Relaxed point defects in CoMn5V4 (P2/m)

Each is one defect in a periodic cell, named by the atoms that it adds and removes. Nearby atoms may have rearranged, and its site needn't be the most stable one. Unless it was free, the lattice is the bulk crystal's, which may come from another functional.

One V vacancy (Co12Mn60V47, net moment 0.7 μB), relaxed in r2SCAN:
119
Lattice="0 -9.2205 0 -9.0657 0 9.0075 -0.0665 0 -18.082" pbc="T T T"
Co -0.068 -9.127 -18.07
V -0.937 -2.281 -17.116
Mn -0.576 -9.127 -15.774
Mn -0.584 -4.645 -15.804
V -2.919 -8.059 -15.198
V -2.917 -5.741 -15.207
V -2.893 -3.447 -15.207
V -2.889 -1.132 -15.202
Mn -0.346 -2.297 -14.76
Mn -0.43 -6.906 -14.713
Mn -4.597 -2.293 -13.568
Mn -1.228 -9.217 -13.199
Mn -1.22 -4.612 -13.224
Mn -2.27 -6.911 -12.918
Mn -2.249 -2.302 -12.927
V -3.721 -9.208 -12.644
V -3.72 -4.601 -12.649
Co -4.009 -6.904 -11.255
Co -4.022 -2.292 -11.235
V -1.757 -8.063 -10.658
V -1.76 -5.774 -10.666
V -1.759 -3.452 -10.664
V -1.762 -1.169 -10.659
Mn -4.299 -9.212 -10.257
Mn -4.313 -4.588 -10.253
V -8.202 -2.273 -9.95
Mn -6.809 -9.09 -9.58
Mn -6.832 -4.65 -9.597
Mn -5.684 -6.9 -9.506
Mn -5.733 -2.274 -9.405
Mn -3.422 -6.926 -8.701
Mn -3.428 -2.331 -8.685
Mn -2.335 -4.624 -8.46
Mn -2.322 -0.014 -8.455
V -0.92 -6.926 -8.106
V -0.922 -2.313 -8.104
Mn -4.868 -4.653 -7.826
Mn -4.783 -0.036 -7.834
V -7.489 -6.195 -7.55
V -7.387 -3.482 -7.446
V -7.323 -0.869 -7.406
Co -5.178 -6.998 -6.917
Co -5.14 -2.326 -6.875
Mn -0.573 -4.615 -6.757
Mn -0.571 -0.007 -6.746
V -2.833 -8.084 -6.158
V -2.852 -5.774 -6.169
V -2.853 -3.478 -6.165
V -2.837 -1.171 -6.153
Mn -0.312 -6.914 -5.702
Mn -0.308 -2.309 -5.696
V -5.462 -4.646 -5.485
V -5.401 -0.047 -5.412
Mn -6.959 -7.028 -5.248
Mn -6.932 -2.3 -5.235
Mn -7.971 -4.66 -4.906
Mn -7.989 -0.029 -4.806
Mn -4.581 -6.938 -4.563
Mn -4.568 -2.335 -4.535
Mn -1.167 -9.217 -4.176
Mn -1.172 -4.605 -4.183
Mn -2.225 -6.91 -3.899
Mn -2.212 -2.309 -3.882
V -3.688 -4.624 -3.622
V -3.661 -0.013 -3.593
Mn -8.823 -6.931 -3.354
Mn -8.811 -2.314 -3.362
V -6.264 -8.094 -2.895
V -6.276 -5.785 -2.929
V -6.276 -3.478 -2.928
V -6.263 -1.169 -2.892
Mn -8.552 -4.622 -2.319
Mn -8.559 -0.011 -2.282
Co -3.997 -6.92 -2.213
Co -3.985 -2.308 -2.196
V -1.759 -8.046 -1.654
V -1.755 -5.754 -1.648
V -1.739 -3.435 -1.634
V -1.727 -1.145 -1.627
Mn -4.294 -4.615 -1.237
Mn -4.289 -0.003 -1.219
V -8.204 -6.92 -0.953
V -8.202 -2.318 -0.955
Mn -6.789 -4.618 -0.614
Mn -6.789 -0.008 -0.595
Mn -5.697 -6.92 -0.383
Mn -5.693 -2.311 -0.372
Co -9.095 -4.617 -0.034
Co -0.019 -4.61 -0.003
Co -9.09 -0.009 -0.018
Mn -3.404 -6.903 0.345
Mn -3.394 -2.286 0.355
Mn -2.316 -9.215 0.575
Mn -2.324 -4.569 0.571
V -1.015 -6.875 0.887
Mn -4.814 -9.213 1.192
Mn -4.816 -4.599 1.184
V -7.364 -8.058 1.606
V -7.365 -5.771 1.601
V -7.366 -3.45 1.603
V -7.362 -1.165 1.608
Co -5.113 -6.906 2.17
Co -5.106 -2.296 2.182
V -5.413 -9.211 3.585
V -5.413 -4.599 3.582
Mn -6.889 -6.907 3.864
Mn -6.877 -2.298 3.875
Mn -7.916 -9.215 4.161
Mn -7.918 -4.603 4.155
Mn -4.542 -6.904 4.502
Mn -8.79 -6.901 5.686
Mn -8.775 -2.284 5.701
V -6.23 -8.059 6.122
V -6.232 -5.733 6.122
V -6.232 -3.442 6.159
V -6.233 -1.131 6.162
Mn -8.513 -9.208 6.737
Mn -8.518 -4.566 6.728
V -8.223 -6.869 7.978

One Mn vacancy (Co12Mn59V48, net moment 5.8 μB), relaxed in r2SCAN:
119
Lattice="0 -9.2205 0 -9.0657 0 9.0075 -0.0665 0 -18.082" pbc="T T T"
V -0.932 -6.915 -17.193
V -0.965 -2.305 -17.142
Mn -0.598 -9.196 -15.795
Mn -0.598 -4.635 -15.795
V -2.89 -8.062 -15.21
V -2.89 -5.768 -15.21
V -2.889 -3.468 -15.21
V -2.889 -1.142 -15.21
Mn -0.344 -2.305 -14.753
Mn -0.296 -6.915 -14.711
Mn -1.198 -9.219 -13.222
Mn -1.198 -4.612 -13.222
Mn -2.245 -6.915 -12.932
Mn -2.247 -2.305 -12.935
V -3.711 -4.608 -12.656
V -3.711 -0.002 -12.656
Co -4.011 -6.915 -11.256
Co -4.023 -2.305 -11.251
V -1.757 -8.061 -10.676
V -1.757 -5.77 -10.676
V -1.76 -3.448 -10.674
V -1.76 -1.162 -10.674
Mn -4.317 -4.609 -10.274
Mn -4.317 -0.001 -10.274
Mn -6.83 -9.201 -9.648
Mn -6.83 -4.629 -9.648
Mn -5.705 -6.915 -9.411
Mn -5.738 -2.305 -9.429
Co -0.033 -4.61 -9.041
Co -0.033 -0.001 -9.041
Mn -3.421 -6.915 -8.724
Mn -3.436 -2.305 -8.707
Mn -2.342 -4.61 -8.479
Mn -2.342 0 -8.479
V -0.935 -6.915 -8.129
V -0.936 -2.305 -8.112
Mn -4.853 -4.608 -7.867
Mn -4.853 -0.002 -7.867
V -7.384 -8.041 -7.435
V -7.384 -5.79 -7.435
V -7.403 -3.461 -7.445
V -7.403 -1.149 -7.445
Co -5.142 -2.305 -6.89
Mn -0.586 -9.216 -6.763
Co -5.069 -6.915 -6.84
Mn -0.586 -4.614 -6.763
V -2.877 -8.06 -6.232
V -2.877 -5.771 -6.232
V -2.86 -3.466 -6.187
V -2.86 -1.144 -6.187
Mn -0.342 -6.915 -5.715
Mn -0.326 -2.305 -5.713
V -5.424 -4.584 -5.499
V -5.424 -0.026 -5.499
Mn -6.907 -2.305 -5.188
Mn -6.735 -6.915 -5.121
Mn -7.927 -9.21 -4.88
Mn -7.927 -4.621 -4.88
Mn -4.566 -2.305 -4.537
Mn -1.206 -9.21 -4.195
Mn -1.206 -4.621 -4.195
Mn -2.398 -6.915 -3.953
Mn -2.225 -2.305 -3.887
V -3.708 -4.584 -3.575
V -3.708 -0.026 -3.575
Mn -8.79 -6.915 -3.36
Mn -8.806 -2.305 -3.361
V -6.272 -3.466 -2.888
V -6.272 -1.144 -2.888
V -6.255 -8.06 -2.843
V -6.255 -5.771 -2.843
Mn -8.546 -9.216 -2.311
Mn -8.546 -4.614 -2.311
Co -4.063 -6.915 -2.235
Co -3.991 -2.305 -2.184
V -1.748 -8.041 -1.639
V -1.748 -5.79 -1.639
V -1.73 -3.461 -1.629
V -1.73 -1.149 -1.629
Mn -4.279 -4.608 -1.208
Mn -4.279 -0.002 -1.208
V -8.196 -2.305 -0.962
V -8.198 -6.915 -0.945
Mn -6.79 -4.61 -0.596
Mn -6.79 0 -0.596
Mn -5.712 -6.915 -0.351
Mn -5.696 -2.305 -0.367
Co 0 -9.213 0
Co 0 -4.618 0
Mn -3.427 -6.915 0.336
Mn -3.394 -2.305 0.354
Mn -2.302 -9.201 0.574
Mn -2.302 -4.629 0.574
Mn -4.815 -4.609 1.199
Mn -4.815 -0.001 1.199
V -7.376 -8.061 1.601
V -7.376 -5.77 1.601
V -7.373 -3.448 1.599
V -7.373 -1.162 1.599
Co -5.121 -6.915 2.181
Co -5.109 -2.305 2.176
V -5.421 -4.608 3.581
V -5.421 -0.002 3.581
Mn -6.887 -6.915 3.857
Mn -6.885 -2.305 3.861
Mn -7.934 -9.219 4.148
Mn -7.934 -4.612 4.148
Mn -4.533 -6.915 4.504
Mn -4.533 -2.305 4.504
Mn -8.836 -6.915 5.636
Mn -8.788 -2.305 5.678
V -6.242 -8.062 6.136
V -6.242 -5.768 6.136
V -6.243 -3.468 6.135
V -6.243 -1.142 6.135
Mn -8.534 -9.196 6.721
Mn -8.534 -4.635 6.721
V -8.2 -6.915 8.119
V -8.167 -2.305 8.068

One Co vacancy (Co11Mn60V48, net moment 0.4 μB), relaxed in r2SCAN:
119
Lattice="0 -9.2205 0 -9.0657 0 9.0075 -0.0665 0 -18.082" pbc="T T T"
V -0.953 -6.915 -17.153
V -0.964 -2.305 -17.149
Mn -0.62 -9.22 -15.798
Mn -0.62 -4.611 -15.798
V -2.903 -8.072 -15.214
V -2.903 -5.759 -15.214
V -2.901 -3.461 -15.21
V -2.901 -1.149 -15.21
Mn -0.371 -6.915 -14.742
Mn -0.36 -2.305 -14.75
Mn -4.6 -2.305 -13.576
Mn -1.226 -4.61 -13.224
Mn -1.226 0 -13.224
Mn -2.264 -6.915 -12.935
Mn -2.258 -2.305 -12.928
V -3.724 -4.61 -12.651
V -3.724 -0.001 -12.651
Co -4.022 -6.915 -11.256
Co -4.03 -2.305 -11.235
V -1.767 -8.059 -10.669
V -1.767 -5.771 -10.669
V -1.769 -3.449 -10.663
V -1.769 -1.161 -10.663
Mn -4.321 -9.215 -10.257
Mn -4.321 -4.615 -10.257
Mn -6.822 -9.215 -9.642
Mn -6.822 -4.615 -9.642
Mn -5.719 -6.915 -9.452
Mn -5.736 -2.305 -9.411
Co -0.033 -4.609 -9.044
Co -0.033 -0.001 -9.044
Mn -3.421 -6.915 -8.729
Mn -3.436 -2.305 -8.693
Mn -2.344 -9.203 -8.451
Mn -2.344 -4.628 -8.451
V -0.907 -6.915 -8.123
V -0.93 -2.305 -8.116
Mn -4.869 -9.194 -7.816
Mn -4.869 -4.636 -7.816
V -7.434 -8.06 -7.438
V -7.434 -5.771 -7.438
V -7.412 -3.451 -7.439
V -7.412 -1.159 -7.439
Co -5.146 -2.305 -6.879
Mn -0.563 -4.611 -6.76
Mn -0.563 0 -6.76
V -2.853 -3.458 -6.17
V -2.853 -1.152 -6.17
V -2.756 -8.084 -6.134
V -2.756 -5.747 -6.134
Mn -0.287 -6.915 -5.696
Mn -0.311 -2.305 -5.712
V -5.477 -4.577 -5.444
V -5.477 -0.033 -5.444
Mn -6.976 -6.915 -5.201
Mn -6.921 -2.305 -5.178
Mn -7.983 -4.606 -4.887
Mn -7.983 -0.004 -4.887
Mn -4.572 -6.915 -4.74
Mn -4.562 -2.305 -4.532
Mn -1.162 -4.601 -4.181
Mn -1.162 -0.009 -4.181
Mn -2.234 -6.915 -3.886
Mn -2.213 -2.305 -3.895
V -3.674 -9.212 -3.608
V -3.674 -4.618 -3.608
Mn -8.823 -2.305 -3.362
Mn -8.842 -6.915 -3.348
V -6.257 -8.063 -2.924
V -6.257 -5.767 -2.924
V -6.271 -3.467 -2.902
V -6.271 -1.143 -2.902
Mn -8.557 -4.61 -2.316
Mn -8.557 0 -2.316
Co -4.004 -6.915 -2.237
Co -3.98 -2.305 -2.202
V -1.72 -8.06 -1.634
V -1.72 -5.771 -1.634
V -1.727 -3.448 -1.635
V -1.727 -1.162 -1.635
Mn -4.284 -9.217 -1.236
Mn -4.284 -4.614 -1.236
V -8.206 -6.915 -0.959
V -8.205 -2.305 -0.963
Mn -6.791 -9.219 -0.612
Mn -6.791 -4.612 -0.612
Mn -5.695 -6.915 -0.396
Mn -5.694 -2.305 -0.381
Co -0.001 -4.61 0
Co -0.001 0 0
Mn -3.403 -6.915 0.326
Mn -3.401 -2.305 0.342
Mn -2.307 -4.61 0.57
Mn -2.307 0 0.57
Mn -4.812 -4.611 1.181
Mn -4.812 0.001 1.181
V -7.365 -8.06 1.595
V -7.365 -5.771 1.595
V -7.365 -3.448 1.595
V -7.365 -1.162 1.595
Co -5.109 -6.915 2.162
Co -5.109 -2.305 2.17
V -5.412 -4.609 3.577
V -5.412 -0.001 3.577
Mn -6.874 -6.915 3.855
Mn -6.876 -2.305 3.859
Mn -7.912 -4.608 4.152
Mn -7.912 -0.003 4.152
Mn -4.535 -6.915 4.495
Mn -8.779 -6.915 5.673
Mn -8.775 -2.305 5.681
V -6.235 -8.073 6.128
V -6.235 -5.758 6.128
V -6.232 -3.461 6.138
V -6.232 -1.149 6.138
Mn -8.514 -9.219 6.727
Mn -8.514 -4.612 6.727
V -8.178 -6.915 8.084
V -8.17 -2.305 8.083
